Relaxed point defects in Al7Te8Sb2 (C2)

Each is one defect in a periodic cell, named by the atoms that it adds and removes. Nearby atoms may have rearranged, and its site needn't be the most stable one. Unless it was free, the lattice is the bulk crystal's, which may come from another functional.

Sb in place of one Al atom (Al27Sb9Te32, charge -3, atomic moments summing to 0.4 μB), relaxed in r2SCAN+rVV10:
68
Lattice="14.5217 0 0.0135 -7.1973 -7.3422 10.3636 7.1973 -7.3422 -10.3636" pbc="T T T"
Al 8.214 -7.608 -9.692
Al 12.411 -7.742 -9.532
Al 18.142 -8.626 -7.761
Te 8.083 -5.666 -7.837
Te 11.948 -7.202 -6.953
Al 10.508 -4.942 -6.936
Sb 15.755 -8.935 -6.661
Al 10.318 -9.175 -6.18
Te 5.471 -7.944 -5.966
Sb 17.681 -4.756 -5.592
Te 13.909 -4.674 -5.002
Sb 16.793 -10.961 -4.883
Sb 9.514 -3.522 -4.904
Te 8.923 -7.928 -4.288
Al 3.967 -9.084 -4.059
Al 15.986 -3.489 -3.947
Sb 13.169 -8.924 -3.619
Al 7.819 -10.214 -3.452
Te 2.364 -7.171 -3.344
Te 6.37 -5.644 -2.614
Al 10.778 -8.694 -2.513
Te 5.629 -9.777 -2.059
Te 12.955 -2.454 -2.072
Te 9.63 -10.943 -1.63
Al 13.841 -10.526 -1.587
Al 6.525 -3.289 -1.602
Te 2.284 -3.621 -1.506
Al 1.991 -7.71 -0.861
Al 6.207 -7.46 -0.787
Te 3.21 -14.207 -0.664
Te 1.838 -10.369 -0.743
Te 9.096 -3.005 -0.746
Te 10.533 -6.859 -0.617
Te 7.238 -13.663 0.09
Te 0.052 -6.307 0.131
Te 4.015 -6.84 0.646
Te 11.192 -14.12 0.715
Al 8.3 -7.608 0.686
Te 12.648 -10.331 0.834
Te 5.362 -3.036 0.844
Al 12.554 -7.685 0.895
Al 7.903 -3.171 1.645
Te 4.841 -10.935 1.689
Al 0.66 -10.529 1.652
Te 12.074 -3.534 1.673
Te 8.862 -9.803 2.135
Te 1.561 -2.47 2.127
Te 8.159 -5.656 2.505
Al 3.77 -8.639 2.552
Te 12.083 -7.116 3.432
Al 10.58 -4.945 3.392
Al -0.66 -2.87 3.515
Al 6.634 -10.221 3.555
Sb 1.36 -8.868 3.609
Al 10.614 -9.281 4.153
Te 5.568 -7.914 4.374
Sb -1.641 -10.645 4.855
Sb 4.941 -3.622 4.961
Te 0.026 -4.689 5.199
Te 9.055 -8.168 5.99
Al 4.207 -9.174 6.323
Sb -1.286 -8.744 6.999
Te 2.481 -7.179 6.983
Al 3.969 -4.993 7.027
Al -3.761 -8.864 7.916
Te 6.403 -5.665 7.916
Al 2.023 -7.723 9.559
Al 6.136 -7.667 9.703

Sb in place of one Te atom (Al28Sb9Te31, charge +1), loosely relaxed in r2SCAN+rVV10:
68
Lattice="14.5217 0 0.0135 -7.1973 -7.3422 10.3636 7.1973 -7.3422 -10.3636" pbc="T T T"
Al 8.26 -7.647 -9.727
Al 12.465 -7.671 -9.482
Te 8.035 -5.722 -7.878
Al 18.176 -8.705 -7.803
Te 11.957 -7.108 -6.895
Sb 15.773 -8.918 -6.728
Al 10.347 -9.128 -6.189
Te 5.466 -7.948 -5.985
Te 14.535 -4.717 -5.203
Sb 16.716 -10.947 -4.902
Te 8.938 -7.915 -4.277
Al 4.013 -9.171 -4.107
Sb 13.207 -8.931 -3.702
Al 7.865 -10.236 -3.476
Al 15.06 -2.905 -3.458
Al 11.162 -12.27 -3.384
Al 3.848 -4.982 -3.368
Te 2.355 -7.191 -3.291
Te 6.357 -5.597 -2.6
Al 10.847 -8.67 -2.543
Te 5.654 -9.84 -2.087
Te 12.787 -2.515 -2.139
Al 13.855 -10.537 -1.684
Te 9.669 -10.899 -1.639
Te 2.321 -3.63 -1.62
Al 6.536 -3.156 -1.603
Te 1.915 -10.407 -0.952
Al 6.421 -7.598 -0.861
Te 9.09 -2.995 -0.818
Te 3.256 -14.191 -0.652
Al 2.114 -7.741 -0.673
Te 10.807 -6.798 -0.642
Te 7.257 -13.603 0.051
Te 4.314 -6.801 0.54
Al 8.541 -7.551 0.6
Te 11.238 -14.21 0.661
Te 12.633 -10.403 0.741
Te 5.368 -2.975 0.822
Al 12.618 -7.767 1.066
Al 0.646 -10.734 1.342
Sb 0.539 -6.643 1.302
Te 4.871 -11.021 1.645
Al 7.913 -3.182 1.612
Te 12.111 -3.638 1.688
Te 8.88 -9.797 2.059
Te 1.585 -2.467 2.119
Al 4.006 -8.641 2.348
Te 8.16 -5.672 2.446
Sb 1.472 -8.858 3
Al 3.226 -12.259 3.386
Al 10.557 -4.974 3.419
Al 6.682 -10.263 3.462
Al -0.634 -2.884 3.51
Te 11.979 -7.21 3.592
Al 10.327 -9.19 4.213
Te 5.598 -7.962 4.341
Sb -2.373 -10.976 4.923
Sb 4.957 -3.611 4.887
Te 0.046 -4.702 5.18
Sb 2.038 -10.665 5.313
Te 8.925 -7.948 6.099
Al 4.034 -9.078 6.182
Sb -1.341 -8.936 6.717
Te 2.438 -7.103 6.952
Al -3.721 -8.71 7.838
Te 6.389 -5.682 7.827
Al 2.002 -7.697 9.53
Al 6.192 -7.635 9.644

Sb in place of one Te atom (Al28Sb9Te31, charge +3), relaxed in r2SCAN+rVV10:
68
Lattice="14.5217 0 0.0135 -7.1973 -7.3422 10.3636 7.1973 -7.3422 -10.3636" pbc="T T T"
Al 8.32 -7.68 -9.738
Al 12.543 -7.744 -9.596
Te 18.48 -6.846 -9.636
Te 7.744 -5.759 -7.863
Al 18.187 -8.718 -7.762
Al 10.177 -5.572 -7.106
Te 12.047 -7.302 -6.969
Sb 15.772 -8.957 -6.725
Al 10.359 -9.309 -6.215
Te 5.484 -8.055 -5.926
Te 14.405 -4.572 -5.183
Sb 16.698 -10.996 -4.888
Te 8.944 -8.031 -4.35
Al 4.004 -9.245 -4.064
Sb 13.209 -8.969 -3.687
Al 3.909 -5.051 -3.46
Al 15.192 -2.823 -3.47
Al 7.819 -10.297 -3.438
Te 16.883 -7.204 -3.396
Al 10.82 -8.736 -2.573
Te 6.369 -5.694 -2.615
Te 5.606 -9.904 -1.991
Te 12.985 -2.515 -2.006
Te 2.536 -3.52 -1.737
Al 6.687 -3.249 -1.691
Te 9.666 -10.965 -1.636
Al 13.847 -10.526 -1.629
Al 1.94 -7.696 -0.823
Al 6.224 -7.609 -0.756
Te 9.195 -3.014 -0.837
Te 3.32 -14.143 -0.666
Te 1.862 -10.355 -0.736
Te 10.59 -6.822 -0.742
Te 7.321 -13.586 0.141
Te 0.137 -6.233 0.289
Te 4.012 -6.691 0.542
Al 8.405 -7.557 0.597
Te 5.447 -3.024 0.691
Te 12.589 -10.316 0.766
Al 12.559 -7.662 0.807
Al 0.557 -10.605 1.562
Al 7.973 -3.199 1.578
Te 12.104 -3.628 1.683
Te 8.726 -9.812 2.017
Te 1.608 -2.542 2.062
Sb 4.198 -10.679 2.366
Te 8.22 -5.67 2.434
Al 3.664 -8.02 2.744
Te 12.067 -7.23 3.393
Al 10.611 -4.984 3.432
Al -0.609 -2.953 3.491
Al 6.603 -9.987 3.588
Sb 1.361 -9.132 3.738
Al 10.37 -9.2 4.065
Te 5.655 -7.594 4.446
Sb -2.386 -11.081 4.763
Sb 5.02 -3.697 4.914
Sb 3.104 -10.93 5.107
Te 0.033 -4.768 5.199
Te 9.051 -7.882 5.989
Al 4.399 -8.879 6.379
Sb -1.193 -9.105 6.515
Te 2.473 -7.211 7.013
Al 3.98 -4.986 7.005
Al -3.578 -8.58 7.71
Te 6.431 -5.672 7.898
Al 2.05 -7.71 9.619
Al 6.239 -7.596 9.721

Te in place of one Al atom (Al27Sb8Te33, charge +1), loosely relaxed in r2SCAN+rVV10:
68
Lattice="14.5217 0 0.0135 -7.1973 -7.3422 10.3636 7.1973 -7.3422 -10.3636" pbc="T T T"
Te 8.626 -7.681 -9.771
Al 12.559 -7.586 -9.73
Te 18.56 -6.847 -9.612
Te 8.053 -5.594 -7.867
Al 18.148 -8.717 -7.731
Te 11.848 -7.281 -7.133
Al 10.557 -4.982 -6.955
Sb 15.72 -8.897 -6.709
Al 10.293 -9.294 -6.216
Te 5.482 -8.023 -5.944
Te 14.44 -4.699 -5.14
Sb 16.678 -10.919 -4.869
Sb 9.528 -3.675 -4.87
Te 8.886 -8.044 -4.33
Al 3.998 -9.172 -4.058
Sb 13.152 -8.892 -3.685
Al 15.171 -2.871 -3.483
Al 7.805 -10.309 -3.402
Te 2.4 -7.128 -3.363
Al 3.945 -4.962 -3.376
Al 10.769 -8.714 -2.551
Te 6.372 -5.672 -2.519
Te 5.603 -9.832 -2.01
Te 13.003 -2.482 -1.99
Te 2.49 -3.454 -1.67
Al 6.638 -3.179 -1.696
Te 9.69 -10.985 -1.642
Al 13.858 -10.446 -1.641
Te 3.756 -13.797 -1.186
Te 1.872 -10.292 -0.804
Al 1.976 -7.64 -0.789
Te 9.157 -3.001 -0.784
Al 6.16 -7.583 -0.675
Te 10.52 -6.829 -0.695
Te 0.054 -6.226 0.169
Te 7.559 -13.584 0.408
Al 8.34 -7.573 0.673
Te 4.005 -6.805 0.714
Te 5.383 -2.904 0.672
Te 12.641 -10.3 0.762
Al 12.529 -7.649 0.831
Al 0.645 -10.43 1.551
Al 7.891 -3.145 1.599
Te 4.846 -10.955 1.677
Te 11.997 -3.658 1.735
Te 8.85 -9.828 2.045
Te 1.412 -2.882 2.298
Te 8.058 -5.64 2.481
Al 3.737 -8.688 2.57
Te 12.012 -7.189 3.408
Al 6.67 -10.237 3.492
Al 10.461 -5.008 3.455
Sb 1.339 -8.975 3.676
Al -0.816 -3.062 3.663
Al 10.434 -9.221 4.097
Te 5.572 -7.973 4.389
Sb -2.309 -11.068 4.828
Sb 5.017 -3.639 4.906
Te -0.19 -4.852 5.393
Te 9.019 -7.945 5.956
Al 4.177 -9.219 6.284
Sb -1.177 -9.032 6.536
Te 2.545 -7.211 6.991
Al 4.017 -4.988 6.974
Al -3.534 -8.598 7.639
Te 6.509 -5.615 7.86
Al 2.122 -7.702 9.581
Al 6.244 -7.526 9.644

Te in place of one Al atom (Al27Sb8Te33, charge +3), loosely relaxed in r2SCAN+rVV10:
68
Lattice="14.5217 0 0.0135 -7.1973 -7.3422 10.3636 7.1973 -7.3422 -10.3636" pbc="T T T"
Te 8.349 -7.651 -9.838
Al 12.529 -7.846 -9.455
Te 8.126 -5.621 -7.863
Al 18.04 -8.686 -7.815
Al 10.64 -4.953 -6.975
Te 12.022 -7.212 -6.946
Sb 15.666 -8.959 -6.716
Al 10.45 -9.161 -6.048
Te 5.393 -7.856 -6.032
Te 14.451 -4.698 -5.123
Sb 16.705 -10.956 -4.917
Sb 9.496 -3.69 -4.914
Te 8.985 -7.84 -4.29
Al 3.967 -9.145 -4.147
Sb 13.223 -8.903 -3.639
Al 7.961 -10.143 -3.53
Te 16.863 -7.175 -3.376
Al 3.885 -5.014 -3.35
Al 15.137 -2.884 -3.439
Te 6.338 -5.727 -2.551
Al 10.847 -8.663 -2.505
Te 5.669 -9.946 -2.23
Te 12.897 -2.491 -2.03
Te 9.676 -10.95 -1.683
Al 13.858 -10.482 -1.596
Te 2.419 -3.556 -1.601
Al 6.556 -3.273 -1.626
Te 1.892 -10.363 -0.827
Al 2.02 -7.71 -0.801
Al 6.249 -7.709 -0.765
Te 9.093 -3.055 -0.811
Te 10.621 -6.82 -0.628
Te 7.079 -13.643 -0.242
Te 0.164 -6.319 0.318
Al 8.417 -7.654 0.632
Te 4.107 -6.907 0.62
Te 11.095 -14.152 0.651
Te 12.667 -10.338 0.808
Te 5.344 -3.116 0.795
Al 12.591 -7.688 0.929
Al 0.684 -10.473 1.537
Te 4.91 -10.961 1.638
Te 11.975 -3.606 1.627
Al 7.893 -3.252 1.612
Te 8.922 -9.857 2.077
Al 3.771 -8.709 2.533
Te 8.11 -5.734 2.466
Te 1.553 -2.943 2.551
Al 10.502 -5.027 3.401
Al 6.714 -10.244 3.486
Te 12.09 -7.159 3.505
Al -0.917 -2.775 3.452
Sb 1.357 -8.97 3.624
Al 10.438 -9.165 4.157
Te 5.604 -7.975 4.351
Te 0.504 -4.557 4.792
Sb -2.332 -11.02 4.92
Sb 5.082 -3.625 4.927
Te 9.013 -7.947 6.065
Al 4.155 -9.232 6.187
Sb -1.186 -9.018 6.662
Te 2.502 -7.204 6.877
Al 3.996 -4.974 6.947
Al -3.586 -8.756 7.718
Te 6.463 -5.612 7.797
Al 1.934 -7.769 9.406
Al 5.971 -7.483 9.521
Te -3.595 -6.776 9.56

Te in place of one Al atom (Al27Sb8Te33, charge -1), relaxed in r2SCAN+rVV10:
68
Lattice="14.5217 0 0.0135 -7.1973 -7.3422 10.3636 7.1973 -7.3422 -10.3636" pbc="T T T"
Al 12.477 -7.532 -9.687
Te 18.649 -6.885 -9.595
Al 18.171 -8.715 -7.719
Te 11.741 -7.23 -7.099
Sb 15.742 -8.895 -6.688
Al 10.291 -9.333 -6.262
Te 5.544 -8.063 -5.962
Te 14.52 -4.705 -5.184
Sb 16.686 -10.949 -4.859
Sb 9.487 -3.529 -4.932
Te 8.889 -8.092 -4.354
Al 4.045 -9.229 -4.084
Sb 13.174 -8.912 -3.619
Al 4.006 -5 -3.517
Al 15.2 -2.907 -3.47
Al 7.803 -10.324 -3.367
Te 2.473 -7.176 -3.417
Al 11.277 -12.327 -3.304
Te 6.426 -5.68 -2.572
Al 10.766 -8.711 -2.547
Te 13.736 -12.981 -2.368
Te 12.973 -2.512 -2.07
Te 5.599 -9.823 -1.982
Te 2.604 -3.587 -1.783
Al 6.634 -3.181 -1.731
Te 9.695 -10.97 -1.604
Al 13.889 -10.449 -1.544
Te 3.66 -13.851 -1.148
Al 1.956 -7.585 -0.828
Te 9.141 -2.96 -0.782
Te 1.855 -10.196 -0.664
Al 6.13 -7.544 -0.697
Te 10.457 -6.794 -0.726
Te 14.433 -6.163 -0.159
Te 1.421 -0.924 0.382
Te 7.582 -13.653 0.569
Al 8.3 -7.553 0.668
Te 3.988 -6.754 0.695
Te 5.404 -2.856 0.658
Te 12.63 -10.202 0.811
Al 12.5 -7.582 0.784
Al 7.894 -3.114 1.6
Te 4.805 -10.926 1.709
Te 12.008 -3.662 1.743
Al 0.612 -10.328 1.787
Te 8.819 -9.789 2.054
Te 1.47 -3.159 2.315
Te 0.752 -12.789 2.377
Te 8.046 -5.614 2.474
Al 3.753 -8.628 2.584
Al 3.105 -12.292 3.313
Te 11.999 -7.168 3.379
Al 10.453 -5.002 3.448
Al 6.636 -10.234 3.501
Sb 1.391 -8.694 3.73
Al -0.762 -3.118 3.662
Al 10.427 -9.22 4.107
Te 5.613 -7.938 4.397
Sb -2.253 -11.039 4.731
Sb 5.027 -3.639 4.965
Te -0.267 -4.871 5.48
Te 9.03 -7.958 5.984
Al 4.161 -9.185 6.262
Sb -1.169 -9.027 6.507
Te 2.567 -7.164 7.058
Al -3.507 -8.615 7.66
Al 2.166 -7.664 9.641
Al 6.372 -7.682 9.724

Te in place of one Al atom (Al27Sb8Te33, charge -3), loosely relaxed in r2SCAN+rVV10:
68
Lattice="14.5217 0 0.0135 -7.1973 -7.3422 10.3636 7.1973 -7.3422 -10.3636" pbc="T T T"
Al 8.304 -7.653 -9.716
Al 12.453 -7.759 -9.536
Al 18.16 -8.602 -7.769
Te 8.105 -5.741 -7.828
Te 11.978 -7.233 -6.952
Al 10.529 -4.987 -6.945
Sb 15.759 -8.894 -6.699
Al 10.328 -9.178 -6.15
Te 5.432 -7.896 -5.93
Te 17.495 -4.525 -5.395
Te 13.944 -4.71 -5.104
Sb 16.78 -10.929 -4.922
Sb 9.53 -3.591 -4.902
Te 8.938 -7.917 -4.262
Al 3.918 -9.057 -4.026
Al 15.55 -3.209 -3.681
Sb 13.193 -8.959 -3.612
Al 7.818 -10.206 -3.443
Te 2.287 -7.217 -3.238
Te 6.237 -5.633 -2.667
Al 10.801 -8.715 -2.508
Te 13.065 -2.499 -2.174
Te 5.625 -9.768 -2.058
Te 9.636 -10.965 -1.636
Al 13.844 -10.552 -1.563
Al 6.539 -3.302 -1.648
Te 2.277 -3.568 -1.459
Al 1.976 -7.803 -0.796
Al 6.206 -7.436 -0.821
Te 9.116 -3.032 -0.775
Te 3.28 -14.196 -0.676
Te 1.832 -10.454 -0.701
Te 10.587 -6.858 -0.634
Te 7.318 -13.687 0.161
Te 0.117 -6.36 0.292
Te 11.273 -14.171 0.638
Al 8.313 -7.548 0.63
Te 4.018 -6.874 0.659
Te 5.383 -3.046 0.809
Te 12.641 -10.352 0.856
Al 12.555 -7.692 0.951
Al 7.917 -3.155 1.623
Te 4.83 -10.967 1.664
Al 0.647 -10.608 1.678
Te 12.107 -3.487 1.659
Te 8.851 -9.742 2.067
Te 1.571 -2.481 2.166
Al 3.756 -8.679 2.543
Te 8.164 -5.632 2.48
Al 10.584 -4.894 3.357
Al 6.648 -10.219 3.482
Te 12.029 -7.071 3.451
Al -0.673 -2.813 3.543
Sb 1.351 -8.932 3.625
Al 10.562 -9.301 4.129
Te 5.568 -7.933 4.348
Sb -1.698 -10.581 4.793
Sb 4.945 -3.638 4.957
Te 0.01 -4.664 5.199
Te 9.073 -8.064 5.977
Al 4.212 -9.215 6.26
Sb -1.267 -8.752 6.966
Te 2.51 -7.215 6.959
Al 3.974 -5.008 7.017
Al -3.742 -8.851 7.88
Te 6.421 -5.675 7.883
Al 2.053 -7.754 9.534
Al 6.245 -7.69 9.655

Te in place of one Al atom (Al27Sb8Te33, charge -5), relaxed in r2SCAN+rVV10:
68
Lattice="14.5217 0 0.0135 -7.1973 -7.3422 10.3636 7.1973 -7.3422 -10.3636" pbc="T T T"
Te 18.548 -6.911 -9.668
Al 8.342 -7.546 -9.611
Al 12.525 -7.678 -9.479
Al 18.256 -8.772 -7.808
Te 11.978 -7.26 -6.937
Sb 15.844 -8.933 -6.732
Al 10.444 -9.305 -6.215
Te 5.622 -8.052 -6.067
Te 14.615 -4.664 -5.228
Sb 16.809 -10.937 -4.89
Sb 9.865 -4.169 -4.519
Te 8.987 -8.058 -4.342
Al 4.166 -9.194 -4.146
Sb 13.232 -8.974 -3.658
Al 7.922 -10.315 -3.446
Te 2.591 -7.243 -3.44
Al 3.937 -5.018 -3.416
Al 15.076 -2.9 -3.43
Te 6.432 -5.66 -2.622
Al 10.862 -8.696 -2.509
Te 13.694 -12.933 -2.403
Te 5.716 -9.857 -2.077
Te 12.889 -2.438 -2.072
Te 2.403 -3.684 -1.657
Al 6.628 -3.207 -1.693
Te 9.763 -11 -1.649
Al 13.951 -10.417 -1.506
Te 14.039 -6.615 -1.519
Te 9.164 -3.051 -0.786
Te 1.926 -10.174 -0.691
Al 6.119 -7.535 -0.718
Te 10.542 -6.887 -0.601
Al 1.837 -7.475 -0.52
Te 7.384 -13.658 0.114
Al 8.315 -7.613 0.626
Te 4.091 -6.866 0.685
Te 5.441 -2.993 0.731
Al 12.939 -7.495 0.762
Te 12.777 -10.183 0.869
Al 7.946 -3.2 1.608
Te 4.861 -11.121 1.657
Te 12.134 -3.724 1.694
Al 0.834 -10.1 1.798
Te 0.736 -7.068 1.942
Te 8.773 -9.807 2.09
Te 1.66 -2.529 2.051
Te 0.91 -12.9 2.442
Te 8.112 -5.671 2.482
Al 3.32 -12.256 3.398
Te 11.918 -7.234 3.446
Al 10.532 -5.042 3.435
Al 6.488 -10.228 3.46
Al -0.525 -3.007 3.451
Sb 1.522 -9.335 4.188
Al 10.302 -9.187 4.177
Te 5.657 -7.975 4.404
Sb -2.361 -10.96 4.883
Sb 4.981 -3.801 4.872
Te 0.082 -4.781 5.203
Al 4.041 -9.262 5.928
Te 9.008 -7.958 6.144
Sb -1.235 -8.959 6.64
Te 2.548 -7.25 6.997
Al 4.072 -5.065 6.978
Al -3.616 -8.79 7.821
Al 2.118 -7.754 9.553
Al 6.356 -7.638 9.672
Te -3.867 -6.894 9.692

Te in place of one Al atom (Al27Sb8Te33, charge +2, atomic moments summing to 0.6 μB), loosely relaxed in r2SCAN+rVV10:
68
Lattice="14.5217 0 0.0135 -7.1973 -7.3422 10.3636 7.1973 -7.3422 -10.3636" pbc="T T T"
Te 8.37 -7.644 -9.776
Al 12.517 -7.726 -9.599
Al 18.078 -8.715 -7.763
Te 8.058 -5.599 -7.797
Te 11.95 -7.248 -7.043
Al 10.596 -4.975 -6.971
Sb 15.683 -8.959 -6.7
Al 10.359 -9.22 -6.149
Te 5.414 -7.935 -5.984
Te 14.44 -4.699 -5.127
Sb 16.696 -10.971 -4.891
Sb 9.518 -3.685 -4.896
Te 8.947 -7.926 -4.317
Al 3.973 -9.174 -4.102
Sb 13.205 -8.929 -3.681
Al 7.896 -10.232 -3.496
Al 15.154 -2.877 -3.46
Te 2.359 -7.169 -3.379
Al 3.906 -5.002 -3.372
Al 10.826 -8.689 -2.551
Te 6.352 -5.707 -2.544
Te 5.644 -9.915 -2.137
Te 12.936 -2.506 -2.011
Te 9.693 -10.957 -1.674
Al 6.592 -3.231 -1.668
Al 13.857 -10.494 -1.624
Te 2.457 -3.517 -1.642
Te 3.749 -13.939 -1.047
Te 1.879 -10.344 -0.813
Al 2.016 -7.69 -0.793
Te 9.119 -3.039 -0.796
Al 6.226 -7.673 -0.746
Te 10.597 -6.829 -0.677
Te 7.265 -13.605 -0.101
Te 0.152 -6.292 0.317
Al 8.403 -7.635 0.627
Te 11.159 -14.165 0.72
Te 4.089 -6.883 0.658
Te 5.364 -3.014 0.733
Te 12.662 -10.321 0.783
Al 12.564 -7.672 0.891
Te 4.878 -10.971 1.65
Al 0.668 -10.461 1.551
Al 7.89 -3.22 1.609
Te 11.991 -3.63 1.686
Te 8.891 -9.864 2.052
Te 1.451 -2.735 2.311
Te 8.1 -5.711 2.455
Al 3.767 -8.71 2.552
Al 10.494 -5.036 3.421
Al 6.695 -10.252 3.479
Te 12.069 -7.185 3.473
Sb 1.356 -8.972 3.648
Al -0.855 -2.899 3.56
Al 10.44 -9.201 4.118
Te 5.605 -7.982 4.365
Sb -2.323 -11.059 4.866
Sb 5.033 -3.648 4.899
Te 0.241 -4.705 5.047
Te 9.025 -7.955 6.006
Al 4.182 -9.238 6.222
Sb -1.178 -9.038 6.584
Te 2.554 -7.22 6.922
Al 4.014 -4.988 6.963
Al -3.549 -8.686 7.678
Te 6.479 -5.66 7.856
Al 2.024 -7.752 9.468
Al 6.025 -7.539 9.624

Te in place of one Al atom (Al27Sb8Te33, charge -2, atomic moments summing to 0.5 μB), loosely relaxed in r2SCAN+rVV10:
68
Lattice="14.5217 0 0.0135 -7.1973 -7.3422 10.3636 7.1973 -7.3422 -10.3636" pbc="T T T"
Al 8.333 -7.687 -9.746
Te 18.456 -6.903 -9.643
Al 12.474 -7.765 -9.522
Te 8.105 -5.73 -7.882
Al 18.169 -8.74 -7.738
Al 10.508 -4.99 -6.969
Te 11.984 -7.21 -6.939
Sb 15.774 -8.972 -6.652
Al 10.337 -9.169 -6.15
Te 5.47 -7.976 -5.956
Te 17.972 -4.241 -5.624
Te 14.225 -4.642 -5.124
Sb 16.773 -10.998 -4.851
Sb 9.543 -3.558 -4.931
Te 8.925 -7.923 -4.267
Al 3.94 -9.102 -4.044
Sb 13.185 -8.952 -3.605
Al 7.815 -10.214 -3.438
Al 15.125 -2.926 -3.393
Te 2.379 -7.158 -3.347
Te 6.243 -5.55 -2.669
Al 10.79 -8.71 -2.509
Te 5.626 -9.768 -2.051
Te 12.836 -2.483 -2.075
Te 9.63 -10.958 -1.626
Al 13.841 -10.555 -1.571
Al 6.545 -3.233 -1.599
Te 2.23 -3.581 -1.537
Al 1.951 -7.767 -0.909
Al 6.167 -7.408 -0.871
Te 1.85 -10.428 -0.777
Te 9.118 -3.047 -0.745
Te 10.584 -6.862 -0.615
Te 7.34 -13.671 0.232
Te 0.037 -6.377 0.178
Al 8.266 -7.491 0.576
Te 3.976 -6.838 0.588
Te 5.381 -3.062 0.844
Te 12.641 -10.432 0.851
Al 12.548 -7.792 0.911
Te 4.802 -10.973 1.643
Al 0.678 -10.584 1.617
Te 12.109 -3.665 1.731
Al 7.921 -3.189 1.652
Te 8.693 -9.737 1.961
Te 1.6 -2.502 2.149
Al 3.784 -8.645 2.476
Te 8.171 -5.672 2.506
Al 6.571 -10.201 3.476
Te 12.023 -7.326 3.499
Al 10.59 -5.041 3.467
Al -0.628 -2.886 3.539
Sb 1.389 -8.897 3.559
Al 10.2 -9.19 4.069
Te 5.558 -7.885 4.331
Sb 4.95 -3.634 4.962
Sb -1.117 -10.704 5.052
Te 0.051 -4.705 5.22
Te 8.955 -7.957 6.058
Al 4.15 -9.126 6.22
Sb -1.207 -8.643 7.027
Te 2.468 -7.189 6.995
Al 3.951 -4.988 7.019
Al -3.73 -8.902 7.8
Te 6.382 -5.681 7.899
Al 2.037 -7.763 9.578
Al 6.228 -7.649 9.705
Te -3.887 -6.907 9.655

Te in place of one Al atom (Al27Sb8Te33, charge -4, atomic moments summing to 0.4 μB), relaxed in r2SCAN+rVV10:
68
Lattice="14.5217 0 0.0135 -7.1973 -7.3422 10.3636 7.1973 -7.3422 -10.3636" pbc="T T T"
Te 18.504 -6.902 -9.664
Al 8.333 -7.577 -9.62
Al 12.529 -7.697 -9.485
Al 18.254 -8.782 -7.807
Te 8.15 -5.658 -7.83
Al 10.609 -4.956 -6.97
Te 12.027 -7.269 -6.926
Sb 15.849 -8.95 -6.72
Al 10.443 -9.294 -6.202
Te 5.624 -8.067 -6.071
Te 14.525 -4.659 -5.223
Sb 16.818 -10.957 -4.888
Sb 9.784 -3.889 -4.701
Te 9.002 -8.029 -4.334
Al 4.168 -9.206 -4.151
Sb 13.234 -8.976 -3.674
Al 7.926 -10.293 -3.448
Te 2.594 -7.251 -3.442
Al 3.971 -5.044 -3.413
Al 15.112 -2.93 -3.437
Te 6.466 -5.658 -2.627
Al 10.874 -8.691 -2.503
Te 13.682 -12.941 -2.424
Te 5.72 -9.859 -2.084
Te 12.948 -2.491 -1.988
Te 2.422 -3.702 -1.658
Al 6.622 -3.219 -1.657
Te 9.757 -10.988 -1.649
Al 13.937 -10.421 -1.538
Te 14.059 -6.643 -1.507
Te 9.16 -3.049 -0.779
Te 1.912 -10.195 -0.704
Al 6.157 -7.548 -0.734
Te 10.58 -6.899 -0.576
Al 1.866 -7.481 -0.519
Te 7.333 -13.648 0.032
Al 8.342 -7.626 0.627
Te 4.129 -6.867 0.661
Te 12.75 -10.2 0.843
Al 12.987 -7.503 0.796
Te 5.44 -3.01 0.761
Te 4.831 -11.073 1.631
Al 7.956 -3.217 1.624
Al 0.766 -10.433 1.709
Te 12.142 -3.729 1.695
Te 0.783 -6.881 1.903
Te 8.763 -9.82 2.11
Te 1.672 -2.526 2.052
Te 8.127 -5.689 2.487
Al 10.546 -5.05 3.432
Al 6.454 -10.192 3.456
Te 11.953 -7.239 3.454
Al -0.515 -3.019 3.451
Sb 1.192 -9.202 4.006
Al 10.318 -9.18 4.169
Te 5.584 -7.948 4.412
Sb -2.336 -10.935 4.908
Sb 4.981 -3.798 4.857
Te 0.113 -4.773 5.212
Te 8.984 -7.969 6.132
Al 4.247 -9.241 6.172
Sb -1.28 -8.933 6.718
Te 2.583 -7.266 6.993
Al 4.054 -5.044 6.969
Al -3.668 -8.772 7.845
Al 2.085 -7.752 9.54
Al 6.32 -7.589 9.695
Te -3.882 -6.884 9.713
